Relaxed surfaces of VZn11O12 (R3)

Miller indices refer to the conventional cell with roughly a = 5.6 Å, c = 31.3 Å. A slab's termination, or an adsorbate's site, needn't be the most stable one. Unless it was free, the lattice is the bulk crystal's, which may come from another functional.

A (11-20) slab (36 O, 3 V and 33 Zn atoms, net moment 6.5 μB), relaxed in RPBE with the first 36 atoms held:
72
Lattice="9.9963 0 0 3.3321 10.7688 0 0 0 21.3764" pbc="T T F"
O 3.315 2.027 6.042
O 6.681 2.021 6.042
O 9.997 1.918 6.114
O 3.331 7.439 6.073
O 6.673 7.445 6.061
O 9.988 7.463 6.057
Zn 6.666 0.149 6.247
Zn 3.329 0.155 6.247
V 9.998 0.135 6.333
Zn 3.329 5.563 6.325
Zn 6.671 5.569 6.319
Zn 9.993 5.59 6.319
Zn 5 2.701 6.765
Zn 1.701 2.7 6.927
Zn 8.294 2.697 6.926
O 1.652 4.707 6.93
O 5.002 4.708 6.935
O 8.341 4.703 6.93
Zn 5.007 8.026 6.881
Zn 8.328 8.041 6.901
Zn 11.656 8.031 6.885
O 4.982 10.109 6.946
O 11.681 10.112 6.948
O 8.328 10.133 7.043
Zn 1.666 0.024 8.916
V 4.998 0.011 8.916
Zn 8.33 0.026 8.916
O 4.998 1.941 8.916
O 1.666 2.031 8.916
O 8.33 2.032 8.916
Zn 1.666 5.385 8.916
Zn 4.998 5.395 8.916
Zn 8.33 5.38 8.916
O 8.33 7.435 8.916
O 11.662 7.447 8.916
O 4.998 7.454 8.916
Zn 3.329 2.738 9.793
Zn 6.666 2.737 9.793
Zn 9.997 2.75 9.753
O 3.337 4.741 9.831
O 6.659 4.738 9.83
O 9.997 4.745 9.841
Zn 3.331 8.039 9.796
Zn 6.667 8.057 9.796
Zn 9.995 8.056 9.794
O 6.733 10.159 9.792
O 9.928 10.158 9.792
O 3.332 10.147 9.938
V 9.998 0.015 11.797
O 3.332 2.05 11.788
O 6.663 2.048 11.787
O 9.998 1.968 11.819
O 3.33 7.448 11.811
O 6.674 7.449 11.795
O 9.989 7.455 11.797
Zn 3.363 0.058 11.921
Zn 6.632 0.057 11.92
Zn 3.331 5.398 11.883
Zn 6.669 5.401 11.878
Zn 9.993 5.412 11.876
Zn 1.672 2.914 12.402
Zn 4.998 2.924 12.408
Zn 8.324 2.909 12.401
Zn 5.013 8.23 12.402
Zn 11.648 8.238 12.405
Zn 8.329 8.27 12.439
O 4.926 10.168 12.581
O 11.735 10.175 12.583
O 1.657 4.768 12.68
O 5 4.785 12.689
O 8.337 4.762 12.68
O 8.33 10.148 12.721

A (11-20) slab (36 O, 3 V and 33 Zn atoms, net moment 6.5 μB), relaxed in RPBE with the first 36 atoms held:
72
Lattice="9.9963 0 0 3.3321 10.7688 0 0 0 21.3764" pbc="T T F"
O 8.337 4.745 6.146
O 1.658 4.752 6.148
O 4.999 4.768 6.14
O 8.33 10.133 6.112
O 4.925 10.152 6.262
O 11.737 10.158 6.26
Zn 1.672 2.894 6.396
Zn 4.998 2.904 6.399
Zn 8.325 2.888 6.395
Zn 5.013 8.211 6.405
Zn 11.646 8.219 6.402
Zn 8.329 8.253 6.369
Zn 3.367 0.027 6.941
Zn 6.629 0.027 6.942
O 9.998 1.948 7.004
O 3.329 2.029 7.024
O 6.665 2.028 7.025
Zn 3.331 5.375 6.964
Zn 6.668 5.374 6.963
Zn 9.993 5.383 6.969
O 3.329 7.432 7.01
O 6.674 7.428 7.02
O 9.988 7.433 7.02
V 3.334 10.758 7.052
O 3.332 10.149 8.916
Zn 3.31 2.725 8.987
Zn 6.686 2.725 8.986
Zn 9.997 2.725 9.024
O 3.337 4.734 9.003
O 6.658 4.734 9.001
O 9.997 4.734 8.992
Zn 3.331 8.028 8.998
Zn 6.665 8.028 8.998
Zn 9.997 8.028 9
O 6.736 10.149 9.04
O 9.924 10.149 9.041
Zn 1.666 0.039 9.896
V 4.998 0.039 9.874
Zn 8.33 0.041 9.895
O 4.998 1.947 9.887
O 1.668 2.045 9.921
O 8.329 2.047 9.921
Zn 4.999 5.406 9.882
Zn 8.329 5.398 9.872
Zn 11.663 5.407 9.871
O 8.33 7.435 9.922
O 4.997 7.455 9.926
O 11.663 7.453 9.927
O 8.329 10.154 11.762
Zn 1.697 2.728 11.917
Zn 8.297 2.725 11.92
O 1.652 4.73 11.887
O 5.003 4.73 11.893
O 8.34 4.726 11.889
Zn 8.328 8.069 11.94
O 4.978 10.13 11.878
O 11.684 10.133 11.876
Zn 5.006 8.05 11.968
Zn 11.657 8.056 11.968
Zn 5 2.737 12.115
V 9.998 0.157 12.499
Zn 3.327 5.584 12.488
Zn 6.673 5.593 12.493
Zn 9.992 5.609 12.489
Zn 3.334 0.172 12.555
Zn 6.661 0.167 12.556
O 9.997 1.944 12.72
O 3.313 2.042 12.789
O 6.683 2.037 12.791
O 3.331 7.456 12.765
O 6.675 7.467 12.772
O 9.986 7.48 12.775

A (11-20) slab with N added as an adsorbate (1 N, 36 O, 3 V and 33 Zn atoms, net moment 3.8 μB), relaxed in RPBE with the first 36 atoms held:
73
Lattice="9.9963 0 0 3.3321 10.7688 0 0 0 21.3764" pbc="T T F"
O 8.337 4.745 6.146
O 1.658 4.752 6.148
O 4.999 4.768 6.14
O 8.33 10.133 6.112
O 4.925 10.152 6.262
O 11.737 10.158 6.26
Zn 1.672 2.894 6.396
Zn 4.998 2.904 6.399
Zn 8.325 2.888 6.395
Zn 5.013 8.211 6.405
Zn 11.646 8.219 6.402
Zn 8.329 8.253 6.369
Zn 3.367 0.027 6.941
Zn 6.629 0.027 6.942
O 9.998 1.948 7.004
O 3.329 2.029 7.024
O 6.665 2.028 7.025
Zn 3.331 5.375 6.964
Zn 6.668 5.374 6.963
Zn 9.993 5.383 6.969
O 3.329 7.432 7.01
O 6.674 7.428 7.02
O 9.988 7.433 7.02
V 3.334 10.758 7.052
O 3.332 10.149 8.916
Zn 3.31 2.725 8.987
Zn 6.686 2.725 8.986
Zn 9.997 2.725 9.024
O 3.337 4.734 9.003
O 6.658 4.734 9.001
O 9.997 4.734 8.992
Zn 3.331 8.028 8.998
Zn 6.665 8.028 8.998
Zn 9.997 8.028 9
O 6.736 10.149 9.04
O 9.924 10.149 9.041
O 4.984 1.888 9.812
Zn 1.69 0.049 9.863
V 4.998 0.014 9.922
Zn 8.334 0.001 9.935
O 8.319 2.012 9.905
O 1.685 2.053 9.899
Zn 4.997 5.39 9.898
Zn 8.328 5.409 9.864
Zn 11.664 5.444 9.855
O 4.998 7.436 9.91
O 8.33 7.429 9.905
O 11.663 7.487 9.939
O 4.706 10.128 11.68
O 8.494 10.142 11.655
Zn 1.754 2.766 11.811
O 1.641 4.75 11.849
Zn 8.253 2.714 11.873
O 4.999 4.66 11.934
O 8.326 4.71 11.878
Zn 8.32 8.146 11.942
Zn 4.999 8.125 11.975
Zn 11.67 8.071 12.025
O 11.783 10.164 12.08
O 10.026 1.872 12.398
Zn 6.679 0.171 12.545
Zn 4.965 2.723 12.483
Zn 3.334 5.562 12.48
Zn 6.656 5.609 12.452
Zn 9.971 5.621 12.456
V 0.119 0.11 12.73
O 3.348 7.421 12.741
O 6.668 7.476 12.707
O 9.974 7.483 12.76
O 6.705 2.03 12.885
O 3.196 2.253 13.123
Zn 2.278 0.971 14.085
N 4.049 10.704 14.3

A (11-20) slab with N added as an adsorbate (1 N, 36 O, 3 V and 33 Zn atoms, net moment 4 μB), relaxed in RPBE with the first 36 atoms held:
73
Lattice="9.9963 0 0 3.3321 10.7688 0 0 0 21.3764" pbc="T T F"
O 8.337 4.745 6.146
O 1.658 4.752 6.148
O 4.999 4.768 6.14
O 8.33 10.133 6.112
O 4.925 10.152 6.262
O 11.737 10.158 6.26
Zn 1.672 2.894 6.396
Zn 4.998 2.904 6.399
Zn 8.325 2.888 6.395
Zn 5.013 8.211 6.405
Zn 11.646 8.219 6.402
Zn 8.329 8.253 6.369
Zn 3.367 0.027 6.941
Zn 6.629 0.027 6.942
O 9.998 1.948 7.004
O 3.329 2.029 7.024
O 6.665 2.028 7.025
Zn 3.331 5.375 6.964
Zn 6.668 5.374 6.963
Zn 9.993 5.383 6.969
O 3.329 7.432 7.01
O 6.674 7.428 7.02
O 9.988 7.433 7.02
V 3.334 10.758 7.052
O 3.332 10.149 8.916
Zn 3.31 2.725 8.987
Zn 6.686 2.725 8.986
Zn 9.997 2.725 9.024
O 3.337 4.734 9.003
O 6.658 4.734 9.001
O 9.997 4.734 8.992
Zn 3.331 8.028 8.998
Zn 6.665 8.028 8.998
Zn 9.997 8.028 9
O 6.736 10.149 9.04
O 9.924 10.149 9.041
Zn 1.666 0.032 9.9
V 4.998 0.031 9.89
Zn 8.33 0.039 9.899
O 4.998 1.939 9.866
O 1.668 2.031 9.885
O 8.327 2.039 9.892
Zn 5 5.417 9.877
Zn 8.33 5.396 9.874
Zn 11.662 5.416 9.869
O 8.331 7.435 9.913
O 4.999 7.46 9.915
O 11.661 7.457 9.914
O 8.331 10.154 11.783
Zn 1.678 2.699 11.907
Zn 8.31 2.714 11.92
O 1.64 4.704 11.864
O 5.018 4.705 11.872
O 8.337 4.723 11.881
Zn 8.33 8.067 11.935
O 4.942 10.149 11.861
O 11.722 10.148 11.857
Zn 4.99 8.071 11.992
Zn 11.672 8.073 11.99
Zn 5.006 2.713 12.087
Zn 6.699 0.148 12.547
Zn 3.301 0.155 12.546
Zn 3.326 5.523 12.457
Zn 6.67 5.592 12.483
Zn 9.997 5.599 12.483
O 9.992 1.933 12.595
V 9.996 0.092 12.744
O 3.317 2.027 12.736
O 6.683 2.018 12.748
O 3.332 7.385 12.696
O 6.672 7.467 12.743
O 9.99 7.473 12.744
N 3.327 10.463 14.263

A (11-20) slab with N added as an adsorbate (1 N, 36 O, 3 V and 33 Zn atoms, net moment 4 μB), relaxed in RPBE with the first 36 atoms held:
73
Lattice="9.9963 0 0 3.3321 10.7688 0 0 0 21.3764" pbc="T T F"
O 8.337 4.745 6.146
O 1.658 4.752 6.148
O 4.999 4.768 6.14
O 8.33 10.133 6.112
O 4.925 10.152 6.262
O 11.737 10.158 6.26
Zn 1.672 2.894 6.396
Zn 4.998 2.904 6.399
Zn 8.325 2.888 6.395
Zn 5.013 8.211 6.405
Zn 11.646 8.219 6.402
Zn 8.329 8.253 6.369
Zn 3.367 0.027 6.941
Zn 6.629 0.027 6.942
O 9.998 1.948 7.004
O 3.329 2.029 7.024
O 6.665 2.028 7.025
Zn 3.331 5.375 6.964
Zn 6.668 5.374 6.963
Zn 9.993 5.383 6.969
O 3.329 7.432 7.01
O 6.674 7.428 7.02
O 9.988 7.433 7.02
V 3.334 10.758 7.052
O 3.332 10.149 8.916
Zn 3.31 2.725 8.987
Zn 6.686 2.725 8.986
Zn 9.997 2.725 9.024
O 3.337 4.734 9.003
O 6.658 4.734 9.001
O 9.997 4.734 8.992
Zn 3.331 8.028 8.998
Zn 6.665 8.028 8.998
Zn 9.997 8.028 9
O 6.736 10.149 9.04
O 9.924 10.149 9.041
Zn 1.652 0.057 9.763
Zn 8.331 5.443 9.849
Zn 11.669 5.464 9.833
O 11.657 7.419 9.761
O 5.002 7.453 9.806
Zn 8.331 0.018 9.894
O 5.006 1.932 9.918
O 8.325 2.042 9.944
Zn 4.989 5.484 9.853
O 1.653 2.03 9.957
O 8.332 7.476 9.998
V 8.319 10.754 9.984
O 12.842 10.282 11.444
Zn 8.317 2.805 11.846
O 8.084 10.158 11.762
Zn 1.669 2.759 11.929
O 1.633 4.768 11.871
O 4.96 4.78 11.861
O 8.379 4.803 11.868
Zn 4.96 2.738 11.985
Zn 8.31 8.175 12.048
Zn 6.652 5.592 12.448
Zn 10.035 5.754 12.439
Zn 3.293 5.628 12.508
Zn 3.24 0.207 12.697
O 9.963 1.876 12.801
O 3.295 2.098 12.763
O 6.672 2.267 12.854
V 9.942 0.101 12.983
O 6.724 7.414 13.001
O 9.957 7.558 12.988
Zn 4.98 8.105 13.207
O 3.261 7.303 13.413
O 4.91 10.127 13.353
Zn 11.614 8.391 13.464
Zn 7.272 0.749 13.651
N 11.948 10.283 14.041

A (11-20) slab (36 O, 3 V and 33 Zn atoms, net moment 3.6 μB), relaxed in RPBE with the first 36 atoms held:
72
Lattice="9.9963 0 0 3.3321 10.7688 0 0 0 21.3764" pbc="T T F"
O 8.337 4.745 6.146
O 1.658 4.752 6.148
O 4.999 4.768 6.14
O 8.33 10.133 6.112
O 4.925 10.152 6.262
O 11.737 10.158 6.26
Zn 1.672 2.894 6.396
Zn 4.998 2.904 6.399
Zn 8.325 2.888 6.395
Zn 5.013 8.211 6.405
Zn 11.646 8.219 6.402
Zn 8.329 8.253 6.369
Zn 3.367 0.027 6.941
Zn 6.629 0.027 6.942
O 9.998 1.948 7.004
O 3.329 2.029 7.024
O 6.665 2.028 7.025
Zn 3.331 5.375 6.964
Zn 6.668 5.374 6.963
Zn 9.993 5.383 6.969
O 3.329 7.432 7.01
O 6.674 7.428 7.02
O 9.988 7.433 7.02
V 3.334 10.758 7.052
O 3.332 10.149 8.916
Zn 3.31 2.725 8.987
Zn 6.686 2.725 8.986
Zn 9.997 2.725 9.024
O 3.337 4.734 9.003
O 6.658 4.734 9.001
O 9.997 4.734 8.992
Zn 3.331 8.028 8.998
Zn 6.665 8.028 8.998
Zn 9.997 8.028 9
O 6.736 10.149 9.04
O 9.924 10.149 9.041
O 11.656 7.423 9.743
O 5.01 1.835 9.768
Zn 11.67 5.475 9.818
O 5 7.416 9.792
Zn 8.332 0.01 9.888
O 8.325 2.025 9.914
O 1.674 2.099 9.856
Zn 8.329 5.417 9.857
Zn 4.985 5.451 9.883
V 8.309 10.751 9.915
O 8.325 7.447 9.972
Zn 1.656 0.039 10.055
O 8.061 10.115 11.636
O 12.437 10.131 11.659
Zn 1.824 2.816 11.803
O 1.663 4.794 11.842
Zn 8.275 2.684 11.891
O 8.316 4.709 11.867
O 4.933 4.752 11.976
Zn 8.264 8.138 12.027
V 0.397 0.179 12.412
Zn 3.15 0.187 12.438
Zn 5.098 2.731 12.395
Zn 6.648 5.607 12.446
Zn 9.995 5.646 12.415
Zn 3.263 5.719 12.542
O 10.096 1.906 12.555
O 3.344 2.068 12.76
O 6.773 1.91 12.865
O 9.845 7.434 12.935
O 6.628 7.432 12.97
Zn 4.877 8.082 13.251
O 3.102 7.412 13.411
Zn 11.39 8.542 13.405
Zn 7.161 0.115 13.538
O 4.88 10.109 13.462
